Relaxed structures: Al0.4375Ga0.5625As/Zn0.6875Mg0.3125S0.5625Se0.4375 on Ge(110)

Each layer is strained to the substrate's lattice, and an alloy is one quasirandom cell.

Bulk Zn0.6875Mg0.3125S0.5625Se0.4375, strained in its (110) plane (5 Mg, 9 S, 7 Se and 11 Zn atoms), relaxed in r2SCAN+rVV10:
32
Lattice="7.9903 0 0 0 11.3 0 0 0 7.8068" pbc="T T T"
Mg 7.987 5.567 0.939
Zn 3.979 11.247 0.934
Zn 0.016 0.015 0.992
S 2.04 4.157 0.955
S 5.951 4.194 1.008
Zn 3.996 5.516 0.997
S 1.979 10.012 1.013
S 6.01 9.982 0.951
Zn 6.05 2.761 2.845
Zn 2.004 8.589 2.848
Zn 5.981 8.589 2.848
S 0.007 1.436 2.882
Se 3.994 1.419 2.894
Zn 1.948 2.807 2.902
Se 3.982 7.133 2.855
Se 0.007 7.18 2.902
Se 6.022 4.135 4.846
Se 1.978 9.981 4.846
Zn 0.007 0.131 4.854
Zn 3.983 0.056 4.923
S 1.973 4.088 4.899
Mg 0.061 5.643 4.933
Mg 3.937 5.56 4.86
Se 6.005 9.964 4.896
S 0.075 1.373 6.865
S 3.925 1.355 6.863
Zn 2.013 2.732 6.856
Mg 5.987 2.677 6.908
Se 4.047 7.064 6.901
S 7.935 7.113 6.867
Mg 1.938 8.505 6.922
Zn 6.047 8.518 6.904

A superlattice of the two layers (14 Al, 32 As, 18 Ga, 10 Mg, 18 S, 14 Se and 22 Zn atoms), relaxed in r2SCAN:
128
Lattice="7.9903 0 0 0 11.3 0 0 0 31.6213" pbc="T T T"
Al 0.02 0.069 1.017
Al 3.977 0.06 1.025
As 1.97 4.287 0.971
As 6.006 4.286 1.037
As 5.999 9.991 0.995
Ga 4.001 5.634 1.132
Al 7.968 5.711 1.055
As 1.994 9.989 1.069
As 3.999 1.533 2.989
As 7.983 1.525 2.994
Al 1.99 2.936 3.012
As 0.002 7.179 3.007
As 3.989 7.18 3.026
Al 1.992 8.601 3.049
Al 5.994 8.596 3.006
Ga 5.996 2.951 3.061
Ga 3.994 0.117 4.995
Ga 7.987 0.107 5.001
As 1.996 4.346 5.016
Ga 3.994 5.762 5.029
Ga 7.987 5.762 5.013
As 2 9.996 5.049
As 5.987 9.991 5.018
As 5.99 4.352 5.054
As 3.993 1.518 7.004
As 7.988 1.517 7.009
Ga 1.996 2.933 7.016
Ga 5.99 2.929 7.036
As 0.001 7.175 7.012
As 3.988 7.175 7.026
Al 1.994 8.593 7.043
Ga 5.989 8.584 7.022
Al 3.994 0.109 9.005
Al 7.985 0.11 9.015
As 1.991 4.339 9.028
As 5.994 4.341 9.034
Ga 3.994 5.747 9.015
Al 7.988 5.756 9.002
As 1.994 10.001 9.041
As 5.99 9.996 9.029
As 3.991 1.528 10.998
As 7.988 1.521 11.017
Al 1.993 2.94 11.041
Ga 5.991 2.937 11.039
As 3.99 7.168 11.011
As 7.988 7.166 10.995
Al 1.992 8.579 11.033
Al 5.992 8.575 11.027
Ga 3.99 0.114 12.986
Ga 7.989 0.111 13.021
As 5.991 4.359 13.038
Ga 0 5.79 13.017
Ga 3.99 5.778 13.021
As 2 9.991 13.034
As 5.985 9.993 13.034
As 1.993 4.349 13.057
As 3.994 1.442 15.019
Ga 2.006 2.842 14.995
Ga 5.977 2.845 14.957
As 3.976 7.127 15.048
As 0.009 7.153 15.024
Ga 5.992 8.511 14.986
Al 1.987 8.557 15.014
As 7.984 1.466 15.054
Zn 3.993 5.544 16.881
Mg 7.984 5.477 16.949
S 1.984 9.889 16.914
Zn 4.006 11.205 16.884
S 2.057 4.117 17.012
S 5.924 4.119 16.954
S 5.999 9.873 16.956
Zn 7.973 11.262 16.951
Zn 6.036 2.643 18.791
Zn 2.01 8.47 18.79
S 0.005 1.33 18.893
Se 3.985 1.302 18.906
Zn 1.95 2.692 18.912
Se 3.988 7.034 18.854
Se 0.007 7.077 18.922
Zn 5.98 8.475 18.851
Se 6.023 4.028 20.801
Mg 3.935 5.444 20.838
Se 1.974 9.875 20.795
Zn 0.007 0.036 20.86
S 1.969 3.99 20.899
Mg 0.058 5.54 20.94
Se 6.009 9.862 20.892
Zn 3.981 11.246 20.933
Zn 2.013 2.639 22.85
S 0.075 1.275 22.867
S 3.924 1.251 22.87
Mg 5.982 2.572 22.875
Se 4.044 6.954 22.879
S 7.94 6.999 22.881
Mg 1.935 8.399 22.873
Zn 6.049 8.403 22.884
S 6.018 9.865 24.745
Zn 3.987 11.135 24.742
S 2.045 4.062 24.753
S 5.961 4.087 24.786
Zn 4.006 5.417 24.79
Mg 0.001 5.469 24.77
S 1.986 9.889 24.789
Zn 0.023 11.202 24.786
Zn 6.068 2.651 26.621
Zn 2.022 8.475 26.629
Zn 5.997 8.479 26.643
S 0.023 1.325 26.68
Se 4.008 1.306 26.711
Zn 1.965 2.699 26.682
Se 4 7.019 26.666
Se 0.021 7.066 26.753
Zn 0.021 0.01 28.645
Se 6.027 4.023 28.619
Se 1.993 9.872 28.63
S 1.976 3.99 28.658
Mg 3.941 5.434 28.664
Se 6.023 9.855 28.683
Mg 0.064 5.515 28.778
Zn 4.002 11.241 28.751
S 0.085 1.301 30.657
S 3.911 1.308 30.687
Mg 5.994 2.621 30.714
Zn 1.995 2.768 30.692
Se 4.053 6.992 30.678
S 7.924 6.988 30.744
Mg 1.936 8.411 30.71
Zn 6.04 8.475 30.743
